Relaxed structures: Pnnm RuP2(010) on P63/mmc MoSe2(0001)

2 cells of RuP2(010) on 3 of MoSe2(0001), with [101] along [1-100]; the film is strained by −0.8% and −2.7% in the plane and +0.8% along its normal. The learned potential PET-MAD placed the film on the substrate, for up to three pairs of terminations. DFT then relaxed up to 6 Å on each side of the interface, with the rest of the substrate held and the rest of the film rigid, and the same atoms of each slab alone.

The interface (12 Mo, 32 P, 16 Ru and 24 Se atoms), relaxed in r2SCAN+rVV10:
84
Lattice="0 5.733 0 -4.9649 -2.8665 0 0 0 61.44" pbc="T T F"
Se -4.96 0.955 6.693
Se -1.65 0.955 6.693
Se -3.305 3.822 6.693
Mo -4.962 -0.956 8.347
Mo -3.307 1.91 8.347
Mo -1.652 4.777 8.347
Se -4.963 0.954 9.996
Se -1.653 0.954 9.996
Se -3.308 3.821 9.996
Se -1.655 -0.956 13.281
Se -3.31 1.911 13.281
Se 0 1.911 13.281
Mo -3.31 -1.911 14.941
Mo -1.655 0.955 14.941
Mo 0 3.822 14.941
Se -1.655 -0.956 16.6
Se -3.31 1.911 16.6
Se 0 1.911 16.6
Se -3.31 -1.911 19.844
Se -1.655 0.955 19.844
Se 0 3.822 19.844
Mo -1.655 -0.956 21.503
Mo -3.31 1.911 21.503
Mo 0 1.911 21.503
Se -3.31 -1.911 23.163
Se -1.655 0.955 23.163
Se 0 3.822 23.163
Se -3.325 1.844 26.378
Se -0.022 1.846 26.374
Se -1.665 4.718 26.373
Mo -1.672 0.885 28.039
Mo -3.317 3.766 28.019
Mo -0.022 3.757 28.033
Se -0.009 1.833 29.664
Se -3.335 1.867 29.674
Se -1.667 4.705 29.72
P -4.013 0.277 32.494
P -1.639 1.642 32.5
Ru -3.689 2.457 33.418
Ru -1.163 3.818 33.367
P -3.268 -1.084 34.046
P -0.831 0.324 34.051
P -3.304 1.795 35.494
P -0.808 3.203 35.462
Ru -3.694 -0.387 36.258
Ru -1.219 1.041 36.259
P -4.103 3.178 37.018
P -1.612 4.597 36.998
P -4.091 0.297 38.46
P -1.609 1.731 38.46
Ru -3.695 2.475 39.221
Ru -1.213 3.908 39.221
P -3.296 -1.075 39.983
P -0.813 0.358 39.983
P -3.293 1.793 41.43
P -0.811 3.227 41.43
Ru -3.693 -0.388 42.191
Ru -1.21 1.046 42.191
P -4.09 3.164 42.952
P -1.608 4.598 42.952
P -4.091 0.297 44.4
P -1.609 1.731 44.4
Ru -3.695 2.475 45.161
Ru -1.213 3.908 45.161
P -3.296 -1.075 45.923
P -0.813 0.358 45.923
P -3.293 1.793 47.37
P -0.811 3.227 47.37
Ru -3.693 -0.388 48.13
Ru -1.21 1.046 48.13
P -4.09 3.164 48.892
P -1.608 4.598 48.892
P -4.088 0.298 50.355
P -1.606 1.732 50.355
Ru -3.691 2.473 51.083
Ru -1.208 3.906 51.083
P -3.285 -1.09 51.886
P -0.802 0.343 51.886
P -3.28 1.771 53.291
P -0.798 3.204 53.291
Ru -3.679 -0.41 53.977
Ru -1.197 1.023 53.977
P -4.069 3.128 54.816
P -1.586 4.561 54.816

The strained slab of Pnnm RuP2(010) alone (32 P and 16 Ru atoms), relaxed in r2SCAN+rVV10:
48
Lattice="0 5.733 0 -4.9649 -2.8665 0 0 0 35.84" pbc="T T F"
P -4.062 0.246 6.712
P -1.58 1.679 6.712
Ru -3.661 2.417 7.652
Ru -1.178 3.85 7.652
P -3.291 -1.089 8.28
P -0.809 0.344 8.28
P -3.294 1.782 9.729
P -0.811 3.216 9.729
Ru -3.694 -0.39 10.504
Ru -1.212 1.043 10.504
P -4.096 3.172 11.254
P -1.614 4.605 11.254
P -4.09 0.298 12.705
P -1.607 1.731 12.705
Ru -3.694 2.475 13.466
Ru -1.211 3.909 13.466
P -3.294 -1.074 14.228
P -0.812 0.359 14.228
P -3.292 1.794 15.675
P -0.809 3.227 15.675
Ru -3.691 -0.387 16.436
Ru -1.209 1.046 16.436
P -4.089 3.165 17.197
P -1.606 4.598 17.197
P -4.09 0.298 18.645
P -1.607 1.731 18.645
Ru -3.694 2.475 19.406
Ru -1.211 3.909 19.406
P -3.294 -1.074 20.168
P -0.812 0.359 20.168
P -3.292 1.794 21.615
P -0.809 3.227 21.615
Ru -3.691 -0.387 22.375
Ru -1.209 1.046 22.375
P -4.089 3.165 23.137
P -1.606 4.598 23.137
P -4.087 0.299 24.6
P -1.605 1.732 24.6
Ru -3.689 2.473 25.328
Ru -1.207 3.907 25.328
P -3.283 -1.089 26.131
P -0.801 0.344 26.131
P -3.279 1.771 27.536
P -0.796 3.205 27.536
Ru -3.678 -0.409 28.222
Ru -1.195 1.024 28.222
P -4.067 3.129 29.061
P -1.585 4.562 29.061
